Relaxed surfaces of SiMoLi2N4 (I-4)

Miller indices refer to the conventional cell with roughly a = 4.7 Å, c = 8.4 Å. A slab's termination, or an adsorbate's site, needn't be the most stable one. Unless it was free, the lattice is the bulk crystal's, which may come from another functional.

A (101) slab (6 Li, 3 Mo, 12 N and 3 Si atoms), relaxed in r2SCAN with the first 8 atoms held:
24
Lattice="4.6495 0 0 -2.3247 4.7829 0 0 0 26.03" pbc="T T F"
N 1.222 3.839 11.353
Si 2.325 2.523 11.629
N 1.444 1.099 12.099
Mo 0 4.35 12.645
N -1.222 2.983 12.893
Li 0 1.393 13.661
N 0.881 4.694 14.235
Li 2.325 3.22 14.677
N 3.573 1.339 7.336
Si 4.455 0.087 7.975
N 1.445 3.372 8.029
Mo 2.334 1.85 8.555
N 1.155 0.404 8.881
Li -0.016 3.627 9.639
N 3.194 2.145 10.142
Li -0.002 0.71 10.766
N 1.196 1.584 15.326
Si 2.287 0.303 15.71
N -0.914 3.672 16.163
Mo -0.005 2.104 16.694
N 3.403 0.698 16.971
Li 2.135 3.864 17.424
N 0.93 2.378 18.154
Li 2.322 1.128 18.489

A (110) slab (16 Li, 8 Mo, 32 N and 8 Si atoms), relaxed in r2SCAN:
64
Lattice="6.5753 0 0 0 8.3599 0 0 0 27.7307" pbc="T T F"
N 4.983 5.746 7.417
N 1.819 1.092 7.564
Li 4.975 3.957 7.943
Si 1.678 8.184 8.695
N 3.21 3.388 8.817
Mo 1.77 2.356 8.861
Li 2.159 5.41 8.866
Mo 5.08 6.574 8.868
N 0.205 7.417 8.898
Li 4.986 1.97 9.119
N 0.082 3.24 9.066
N 3.207 7.398 9.139
N 1.863 0.935 10.273
N 5.189 5.303 10.314
Si 6.52 4.236 10.476
Si 3.277 8.335 10.643
Li 0.003 0.006 10.715
Li 3.436 4.252 10.654
N 4.702 0.929 10.761
N 1.431 5.124 10.784
N 6.36 3.16 11.884
N 3.122 7.326 12.024
Li 1.615 2.097 12.161
Mo 4.924 2.073 12.227
Mo 1.631 6.231 12.233
Li 4.947 6.26 12.167
N 3.437 3.145 12.455
N 0.148 7.305 12.484
N 5.196 1.013 13.72
N 1.872 5.177 13.742
Li 6.563 4.158 13.846
Si 3.272 4.16 13.86
Si 0.016 8.34 13.87
Li 3.3 8.338 13.885
N 1.416 0.997 13.989
N 4.667 5.193 14.01
N 3.139 3.125 15.246
N 6.426 7.325 15.276
Mo 1.656 2.051 15.498
Mo 4.939 6.253 15.503
Li 4.916 2.08 15.564
Li 1.673 6.277 15.57
N 0.166 3.147 15.707
N 3.503 7.34 15.846
N 1.856 0.944 16.947
Li 3.284 4.186 17.016
N 5.161 5.109 16.97
Li 6.427 0.072 17.076
Si 0.01 4.155 17.088
Si 3.343 0.056 17.254
N 4.674 1.123 17.417
N 1.425 5.115 17.457
N 0.08 3.218 18.592
Li 4.877 6.15 18.611
N 3.206 7.42 18.665
N 3.083 3.237 18.833
Li 1.129 1.23 18.864
Mo 4.783 2.394 18.863
Mo 1.518 6.536 18.87
N 0.078 7.568 18.914
Si 1.61 4.004 19.036
Li 4.888 8.137 19.787
N 1.469 5.272 20.167
N 4.88 1.566 20.314

A (112) slab (8 Li, 4 Mo, 16 N and 4 Si atoms), relaxed in r2SCAN with the first 12 atoms held:
32
Lattice="5.3179 0 0 0 6.5753 0 0 0 25.0189" pbc="T T F"
Si 0 0 10.728
Mo 2.659 1.644 10.728
Li 0 3.288 10.728
Li 2.659 4.931 10.728
N 5.249 6.418 12.458
N 2.584 1.885 12.561
N 4.951 3.445 12.838
N 2.39 4.69 12.807
Li 3.285 0 13.312
Li 0.626 1.644 13.312
Si 3.285 3.288 13.312
Mo 0.626 4.931 13.312
Li 2.386 6.037 6.696
N 4.173 6.383 7.325
N 1.264 4.677 7.441
N 3.777 3.391 7.693
Mo 4.806 4.947 8.071
Li 4.425 1.568 8.176
Si 2.262 3.684 8.298
N 1.896 3.142 9.838
N 4.725 5.16 9.949
N 4.421 1.405 10.248
N 1.689 0.172 10.347
N 3.206 3.22 15.013
N 0.554 5.184 15.179
N 2.988 0.061 15.487
Si 1.344 0.082 15.551
N 0.51 1.498 15.557
Li 3.921 4.914 15.8
Li 1.419 3.278 15.935
Mo 3.923 1.728 15.959
N 3.69 2.149 17.554

A (213) slab (14 Li, 7 Mo, 28 N and 7 Si atoms), relaxed in r2SCAN with the first 22 atoms held:
56
Lattice="5.3179 0 0 2.0325 10.1959 0 0 0 27.2487" pbc="T T F"
Mo 5.944 4.116 11.459
N 2.584 7.72 11.626
Li 3.285 5.706 11.875
Li 5.944 7.296 12.292
N 4.951 9.158 12.289
N 0.357 0.175 12.576
N 3.217 1.935 12.676
Si 3.285 8.886 12.708
Mo 3.912 0.28 13.125
N 5.869 3.885 13.293
Li 1.253 1.87 13.542
Li 3.912 3.461 13.958
N 2.918 5.323 13.956
N 5.675 6.535 14.242
N 3.217 8.296 14.343
Si 1.253 5.051 14.375
Mo 3.912 6.641 14.792
N 3.837 0.049 14.959
Li 6.571 8.231 15.208
N 0.886 1.487 15.622
Li 3.912 9.821 15.625
N 3.643 2.7 15.909
Li 5.756 2.858 6.805
N 1.733 0.291 7.301
N 4.522 1.492 7.379
N 2.129 3.235 7.66
Si 0.224 0.34 7.946
Mo 2.753 1.649 8.047
Li 2.345 4.648 8.946
N 1.685 6.601 9.016
N 4.432 7.886 9.224
N 1.958 9.613 9.344
Si 5.478 6.695 9.688
Mo 2.686 7.963 9.787
N 2.671 1.37 9.935
Li 5.323 9.679 10.171
Li 0.736 1.01 10.711
N 4.98 2.793 10.722
N 2.389 4.013 10.933
Si 3.286 2.511 11.043
N 5.132 5.798 11.023
N 1.142 4.532 16.008
Si 4.557 1.242 16.073
Mo 1.861 2.817 16.507
Li 4.575 4.381 16.639
N 3.823 6.399 16.651
Li 1.862 5.986 17.164
Si 4.617 7.729 17.399
N 6.257 7.691 17.396
N 4.453 0.681 17.693
N 3.776 9.102 17.701
N 1.697 2.508 18.22
Mo 1.895 9.214 18.222
Li 2.604 0.631 18.432
Li 5.368 1.815 18.988
N 7.102 9.278 19.889
